Relaxed crystal structures

Mn2FeGe (F-43m), relaxed in r2SCAN:
{"group": "F-43m", "cell": {"a": 5.907}, "sites": [["Ge", "4a", 0, 0, 0], ["Mn", "4b", 0.5, 0.5, 0.5], ["Fe", "4c", 0.25, 0.25, 0.25], ["Mn", "4d", 0.75, 0.75, 0.75]]}
